Relaxed surfaces of InSe (R3m)

Miller indices refer to the conventional cell with roughly a = 4.0 Å, c = 25.7 Å. A slab's termination, or an adsorbate's site, needn't be the most stable one. Unless it was free, the lattice is the bulk crystal's, which may come from another functional.

A (0001) slab (4 In and 4 Se atoms), relaxed in r2SCAN with the first 4 atoms held:
8
Lattice="4.044 0 0 -2.022 3.5022 0 0 0 28.3443" pbc="T T F"
In 2.022 1.167 11.227
Se 0 0 12.485
Se 0 2.335 15.859
In 0 0 17.117
Se 0 0 7.171
In 2.022 1.167 8.428
In 0 0 19.916
Se 0 2.335 21.173

A (11-20) slab (14 In and 14 Se atoms), relaxed in r2SCAN:
28
Lattice="7.0043 0 0 2.3348 8.6889 0 0 0 26.4719" pbc="T T F"
Se 2.362 4.082 7.046
Se 4.74 7.437 7.06
In 7.294 2.791 7.578
In 2.631 8.665 7.584
In 3.456 0.023 9.088
In 3.441 2.84 9.083
Se 5.756 4.143 9.196
Se 8.084 7.367 9.224
In 6.933 0.011 11.236
In 6.928 2.829 11.232
Se 2.274 4.045 11.194
Se 4.618 7.493 11.19
In 3.426 0.029 13.236
In 3.42 2.817 13.236
Se 5.758 4.096 13.236
Se 8.096 7.434 13.236
In 6.933 0.011 15.235
In 6.928 2.829 15.24
Se 2.274 4.045 15.278
Se 4.618 7.493 15.282
Se 8.084 7.367 17.248
Se 5.756 4.143 17.276
In 3.456 0.023 17.384
In 3.441 2.84 17.389
In 7.294 2.791 18.894
In 2.631 8.665 18.888
Se 2.362 4.082 19.426
Se 4.74 7.437 19.412

A (1 0 -1 10) slab (14 In and 14 Se atoms), relaxed in r2SCAN with the first 10 atoms held:
28
Lattice="4.044 0 0 0 14.5526 0 0 0 29.0592" pbc="T T F"
In 2.022 2.186 11.665
In 0 12.258 11.818
Se 2.022 6.683 13.443
Se 2.022 12.443 13.525
In 0 4.995 13.756
In 2.022 0.515 13.91
Se 0 9.493 15.534
Se 0 0.7 15.616
In 2.022 7.805 15.847
In 0 3.324 16.001
Se 0 12.682 7.153
In 0 8.213 7.322
In 2.022 11.112 7.903
Se 2.022 6.958 8.816
Se 2.022 1.029 9.231
In 0 13.915 9.552
In 2.022 9.219 10.048
Se 0 3.862 11.319
Se 0 9.575 11.668
Se 2.022 3.505 17.679
In 0 10.54 17.985
In 2.022 6.145 18.127
Se 2.022 12.219 18.126
Se 0 6.227 19.834
In 0 8.87 20.178
In 2.022 12.112 20.86
Se 2.022 9.537 21.722
Se 0 13.354 21.734

A (01-18) slab (14 In and 14 Se atoms), relaxed in r2SCAN with the first 12 atoms held:
28
Lattice="4.044 0 0 0 12.756 0 0 0 30.3699" pbc="T T F"
In 0 9.545 11.941
Se 0 3.363 12.152
In 2.022 5.075 12.278
Se 2.022 9.548 13.658
In 2.022 6.981 14.327
Se 2.022 0.799 14.537
In 0 2.511 14.663
Se 0 6.983 16.043
In 0 4.417 16.712
Se 0 10.991 16.923
In 2.022 12.703 17.049
Se 2.022 4.419 18.429
In 0 0.241 6.988
Se 0 8.553 7.336
In 2.022 10.207 7.865
Se 2.022 1.665 8.322
Se 2.022 5.94 9.736
In 2.022 12.303 9.799
In 0 7.638 9.874
Se 0 12.19 11.458
In 2.022 1.84 19.14
In 0 10.216 19.468
Se 2.022 8.561 19.792
Se 0 1.94 20.848
In 0 12.109 21.474
In 2.022 8.957 22.493
Se 2.022 11.604 23.082
Se 0 7.812 23.499
